Relaxed surfaces of HfScNb4 (P-3m1)

Miller indices refer to the conventional cell with roughly a = 4.7 Å, c = 5.9 Å. A slab's termination, or an adsorbate's site, needn't be the most stable one. Unless it was free, the lattice is the bulk crystal's, which may come from another functional.

A (0001) slab (3 Hf, 12 Nb and 3 Sc atoms), relaxed in PBEsol with the first 8 atoms held:
18
Lattice="4.7032 0 0 -2.3516 4.0731 0 0 0 31.4454" pbc="T T F"
Sc 0 0 12.204
Nb 0 2.715 13.371
Nb 2.352 1.358 14.031
Hf 0 0 15.139
Nb 0 2.715 16.247
Nb 2.352 1.358 16.907
Sc 0 0 18.074
Nb 0 2.715 19.242
Nb 0 2.715 7.766
Nb 2.352 1.358 8.414
Hf 0 0 9.206
Nb 0 2.715 10.411
Nb 2.352 1.358 11.145
Nb 2.352 1.358 19.955
Hf 0 0 21.078
Nb 0 2.715 22.088
Nb 2.352 1.358 22.651
Sc 0 0 23.992

A (0001) slab (6 Hf, 24 Nb and 6 Sc atoms), relaxed in PBEsol:
36
Lattice="4.7032 0 0 0 8.1462 0 0 0 32.6127" pbc="T T F"
Sc 0 0.037 7.574
Nb 0 2.726 8.849
Nb 2.352 6.773 8.874
Nb 2.352 1.293 9.42
Nb 0 5.502 9.546
Hf 2.352 4.046 10.306
Hf 0 0.033 10.452
Nb 0 2.716 11.521
Nb 2.352 6.786 11.56
Nb 2.352 1.344 12.29
Nb 0 5.441 12.289
Sc 2.352 4.057 13.328
Sc 0 0.008 13.398
Nb 2.352 6.773 14.517
Nb 0 2.723 14.553
Nb 2.352 1.357 15.18
Nb 0 5.433 15.171
Hf 2.352 4.079 16.283
Hf 0 8.14 16.33
Nb 0 2.717 17.433
Nb 2.352 6.786 17.442
Nb 2.352 1.35 18.06
Nb 0 5.446 18.095
Sc 2.352 4.065 19.214
Sc 0 0.016 19.285
Nb 0 2.729 20.322
Nb 2.352 6.778 20.323
Nb 2.352 1.357 21.091
Nb 0 5.433 21.053
Hf 2.352 4.04 22.16
Hf 0 0.027 22.306
Nb 2.352 6.718 23.067
Nb 0 2.78 23.193
Nb 0 5.446 23.739
Nb 2.352 1.347 23.764
Sc 2.352 4.036 25.038

A (01-12) slab (5 Hf, 20 Nb and 5 Sc atoms), relaxed in PBEsol:
30
Lattice="4.7032 0 0 0 10.0413 0 0 0 24.8321" pbc="T T F"
Sc 0 1.662 7.404
Hf 2.352 6.699 7.617
Nb 2.352 3.42 7.831
Nb 0 8.368 7.795
Nb 0 4.887 7.942
Nb 2.352 9.816 7.944
Nb 2.352 1.73 9.893
Nb 0 6.736 9.935
Hf 0 0.03 10.001
Nb 0 3.216 10.05
Sc 2.352 5.046 10.069
Nb 2.352 8.255 10.109
Nb 2.352 0.082 12.24
Nb 0 5.035 12.333
Hf 2.352 3.304 12.416
Sc 0 8.325 12.416
Nb 0 1.574 12.499
Nb 2.352 6.526 12.592
Nb 2.352 8.395 14.723
Sc 2.352 1.563 14.763
Nb 0 3.392 14.782
Hf 0 6.579 14.831
Nb 2.352 4.879 14.939
Nb 0 9.914 14.897
Nb 0 1.721 16.89
Nb 2.352 6.834 16.888
Nb 2.352 3.189 17.001
Nb 0 8.282 17.037
Hf 2.352 9.951 17.215
Sc 0 4.947 17.428

A (10-12) slab (5 Hf, 20 Nb and 5 Sc atoms), relaxed in PBEsol:
30
Lattice="4.7032 0 0 0 10.0413 0 0 0 25.9029" pbc="T T F"
Nb 0 4.843 7.768
Nb 2.352 9.732 7.794
Sc 0 1.816 7.987
Hf 2.352 6.822 8.183
Nb 2.352 4.04 8.918
Nb 0 9.019 8.927
Nb 2.352 1.265 9.856
Nb 0 6.305 9.895
Hf 0 3.448 10.486
Sc 2.352 8.466 10.563
Nb 0 0.603 11.273
Nb 2.352 5.586 11.269
Nb 2.352 3.008 12.252
Nb 0 8.074 12.358
Hf 2.352 0.128 12.951
Sc 0 5.149 12.951
Nb 0 2.224 13.545
Nb 2.352 7.29 13.651
Nb 2.352 4.711 14.634
Nb 0 9.695 14.63
Sc 2.352 1.832 15.34
Hf 0 6.85 15.417
Nb 0 3.993 16.008
Nb 2.352 9.032 16.046
Nb 0 1.279 16.976
Nb 2.352 6.258 16.985
Hf 2.352 3.476 17.72
Sc 0 8.482 17.915
Nb 2.352 0.565 18.109
Nb 0 5.454 18.135

A (11-20) slab (5 Hf, 20 Nb and 5 Sc atoms), relaxed in PBEsol:
30
Lattice="5.8709 0 0 0 8.1462 0 0 0 24.4064" pbc="T T F"
Sc 2.935 0 7.265
Hf 0 0 7.641
Nb 4.7 2.75 7.645
Nb 1.171 5.396 7.645
Nb 1.768 2.776 7.653
Nb 4.103 5.37 7.653
Nb 4.007 1.348 9.759
Nb 1.046 1.373 9.824
Nb 1.864 6.798 9.759
Nb 4.825 6.773 9.824
Hf 0 4.073 9.875
Sc 2.935 4.073 9.916
Hf 0 0 12.203
Sc 2.935 0 12.203
Nb 1.687 2.667 12.203
Nb 4.678 2.715 12.203
Nb 1.192 5.431 12.203
Nb 4.184 5.479 12.203
Hf 0 4.073 14.532
Sc 2.935 4.073 14.49
Nb 4.007 1.348 14.648
Nb 1.046 1.373 14.582
Nb 1.864 6.798 14.648
Nb 4.825 6.773 14.582
Hf 0 0 16.765
Nb 1.768 2.776 16.753
Nb 4.7 2.75 16.762
Nb 1.171 5.396 16.762
Nb 4.103 5.37 16.753
Sc 2.935 0 17.141
